Relaxed point defects in Ta3SiC2 (P63/mmc)

Each is one defect in a periodic cell, named by the atoms that it adds and removes. Nearby atoms may have rearranged, and its site needn't be the most stable one. Unless it was free, the lattice is the bulk crystal's, which may come from another functional.

One interstitial Ne atom (C36NeSi18Ta54), relaxed in r2SCAN with the lattice free:
109
Lattice="4.7266 8.187 0 4.7639 -8.2085 0 0 0 -17.8944" pbc="T T T"
Ta 3.204 -5.489 -17.874
Ta 3.17 5.446 -17.877
C 3.198 -1.86 -16.664
C 1.584 0.904 -16.718
C 4.785 0.888 -16.665
C 4.767 -4.58 -16.597
C 6.367 -1.858 -16.596
C 7.925 0.889 -16.598
C 3.186 3.64 -16.61
C 6.327 3.624 -16.625
C 4.743 6.336 -16.609
Ta 4.916 -6.479 -15.484
Ta 1.627 -0.926 -15.498
Ta 3.19 1.782 -15.5
Ta 3.179 -3.572 -15.392
Ta 4.786 -0.945 -15.403
Ta 6.258 1.761 -15.393
Ta 6.324 -3.697 -15.346
Ta 7.938 -0.9 -15.346
Ta 4.762 4.526 -15.278
Ne 3.825 -5.839 -13.426
Si 4.768 -2.735 -13.426
Si 7.886 -2.734 -13.426
Si 1.588 -2.358 -13.426
Si 0.21 -0.058 -13.426
Si 3.159 -0.002 -13.426
Si 6.329 -0.033 -13.426
Si 4.408 2.53 -13.426
Si 1.735 2.573 -13.426
Si 6.509 3.517 -13.426
Ta 4.762 4.526 -11.574
Ta 6.324 -3.697 -11.507
Ta 3.179 -3.572 -11.46
Ta 7.938 -0.9 -11.507
Ta 6.258 1.761 -11.46
Ta 4.916 -6.479 -11.368
Ta 1.627 -0.926 -11.355
Ta 4.786 -0.945 -11.449
Ta 3.19 1.782 -11.353
C 4.767 -4.58 -10.255
C 6.367 -1.858 -10.257
C 7.924 0.889 -10.255
C 3.198 -1.86 -10.188
C 4.785 0.888 -10.188
C 3.186 3.64 -10.243
C 6.327 3.624 -10.227
C 4.743 6.336 -10.243
C 1.584 0.904 -10.135
Ta 3.204 -5.489 -8.979
Ta 3.17 5.446 -8.976
Ta 4.773 -2.768 -8.927
Ta 3.192 -0.025 -8.939
Ta 6.358 -0.022 -8.927
Ta 1.595 2.731 -8.888
Ta 4.767 2.723 -8.894
Ta 6.326 5.425 -8.895
Ta 4.734 8.168 -8.888
C 4.775 -6.397 -7.624
C 3.194 -3.666 -7.643
C 6.363 -3.665 -7.634
C 7.93 -0.95 -7.633
C 1.605 -0.923 -7.612
C 4.766 -0.933 -7.629
C 3.177 1.799 -7.612
C 6.347 1.795 -7.643
C 4.748 4.535 -7.638
Ta 4.762 -4.574 -6.408
Ta 6.367 -1.858 -6.423
Ta 3.188 -1.841 -6.388
Ta 1.605 0.891 -6.376
Ta 4.763 0.887 -6.387
Ta 7.917 0.89 -6.408
Ta 6.351 3.61 -6.414
Ta 3.185 3.651 -6.402
Ta 4.732 6.331 -6.402
Si 3.198 -5.486 -4.479
Si 1.6 -2.754 -4.479
Si 4.787 -2.739 -4.479
Si 3.189 -0.023 -4.479
Si 6.341 -0.049 -4.479
Si 1.586 2.745 -4.479
Si 4.759 2.719 -4.479
Si 3.153 5.456 -4.479
Si 4.717 8.168 -4.479
Ta 4.762 -4.574 -2.55
Ta 3.188 -1.841 -2.571
Ta 1.605 0.891 -2.582
Ta 4.763 0.887 -2.571
Ta 7.917 0.89 -2.55
Ta 3.185 3.651 -2.556
Ta 4.732 6.331 -2.556
Ta 6.367 -1.858 -2.535
Ta 6.351 3.61 -2.544
C 4.775 -6.397 -1.334
C 3.194 -3.666 -1.315
C 6.363 -3.665 -1.325
C 7.93 -0.95 -1.325
C 1.605 -0.923 -1.346
C 4.766 -0.933 -1.329
C 3.177 1.799 -1.346
C 6.347 1.795 -1.316
C 4.748 4.535 -1.321
Ta 1.595 2.731 -0.07
Ta 4.767 2.723 -0.064
Ta 6.326 5.425 -0.064
Ta 4.734 8.168 -0.07
Ta 4.773 -2.768 -0.031
Ta 3.192 -0.025 -0.019
Ta 6.358 -0.022 -0.032
